Relaxed structures from a DFT study of the etch step (*O)SiF3 + ClF3(g) → *OClF2 + SiF4(g) (ClF3 breaking the last Si-O back bond; once the site has reacted with 1 HF) on amorphous SiO2 with 4.1 F per nm²

They can include metastable forms, forms that only their symmetry keeps from distorting, and reference structures, such as a clean host or a free molecule. Many lattices were held, and may come from another functional. Learned potentials proposed many of the starting structures, and made any amorphous part.

A slab (1 Cl, 6 F, 7 H, 54 O and 28 Si atoms), relaxed in r2SCAN+rVV10 with the first 34 atoms held:
96
Lattice="12.0481 0 0 -0.1842 12.0409 0 0 0 27.5" pbc="T T F"
H 6.495 8.504 6
H 1.397 2.37 6.221
H 5.891 4.253 6.189
H 11.44 11.547 6.235
O 0.269 11.591 6.618
O 0.771 2.226 6.933
O 8.161 3.645 7.092
H 10.633 4.226 7.212
Si 6.606 3.958 7.436
Si 6.571 8.685 7.449
Si 0.771 0.764 7.654
O 7.192 10.182 7.743
H 2.94 4.14 7.884
Si 9.444 3.98 8.027
O 5.941 2.668 8.148
O 7.549 7.546 8.092
O 5.076 8.57 8.086
O 2.237 0.405 8.21
O 6.488 5.182 8.481
O 9.145 0.083 8.704
O 11.695 0.874 8.784
O 9.067 5.368 8.81
O 3.884 10.753 8.875
O 9.703 2.679 8.951
Si 7.654 6.183 8.968
Si 7.948 10.878 9
Si 3.326 0.06 9.347
Si 10.2 1.178 9.301
Si 4.285 9.267 9.312
O 8.806 9.659 9.647
O 2.968 8.441 9.835
O 6.863 11.426 10.101
O 5.329 9.28 10.562
O 2.308 11.819 10.685
Si 3.017 4.292 9.326
O 3.006 5.887 9.459
O 4.47 1.165 9.662
Si 5.362 2.516 9.662
O 4.386 3.75 9.992
O 1.811 3.571 10.138
O 7.304 6.475 10.511
Si 2.853 7.02 10.567
O 6.54 2.624 10.784
O 10.352 1.094 10.905
Si 9.173 9.476 11.226
O 1.398 6.793 11.261
O 10.651 10.035 11.501
O 11.75 3.271 11.556
O 4.127 7.027 11.581
O 9.058 3.191 11.732
Si 1.32 3.301 11.661
Si 7.101 11.502 11.708
O 9.014 7.966 11.753
Si 10.46 2.372 11.904
Si 4.986 8.383 11.918
Si 7.624 2.461 11.973
Si 7.682 7.049 11.974
Si 2 0.279 12.136
O 7.954 0.878 12.064
O 8.141 10.353 12.103
O 1.973 1.914 12.221
O 0.308 11.823 12.36
O 6.416 7.94 12.518
O 1.734 4.574 12.613
Si 1.179 6.105 12.714
O 5.838 11.363 12.721
Si 11.389 10.624 12.808
O 4.005 9.24 12.879
O 7.99 5.846 12.986
O 11.708 6.057 13.33
O 2.734 11.589 13.255
O 10.689 1.865 13.414
O 0.192 9.367 13.368
O 7.136 2.839 13.474
H 8.623 5.973 13.708
O 1.902 7.18 13.71
O 10.338 11.281 13.875
Si 3.352 10.257 13.956
Si 1.109 8.469 14.353
Si 5.879 11.392 14.362
Si 10.243 0.732 14.466
Si 7.35 1.937 14.808
O 6.161 0.855 14.911
O 8.725 1.083 14.887
Si 11.459 6.326 14.922
O 2.26 9.473 14.876
F 7.113 10.549 14.859
O 4.534 10.741 14.937
O 9.851 6.204 15.21
O 0.043 7.76 15.373
F 11.134 0.883 15.753
F 9.774 3.879 15.809
F 0.144 5.207 15.762
F 7.236 2.91 16.032
Cl 9.354 5.221 16.64
F 8.902 4.193 17.928
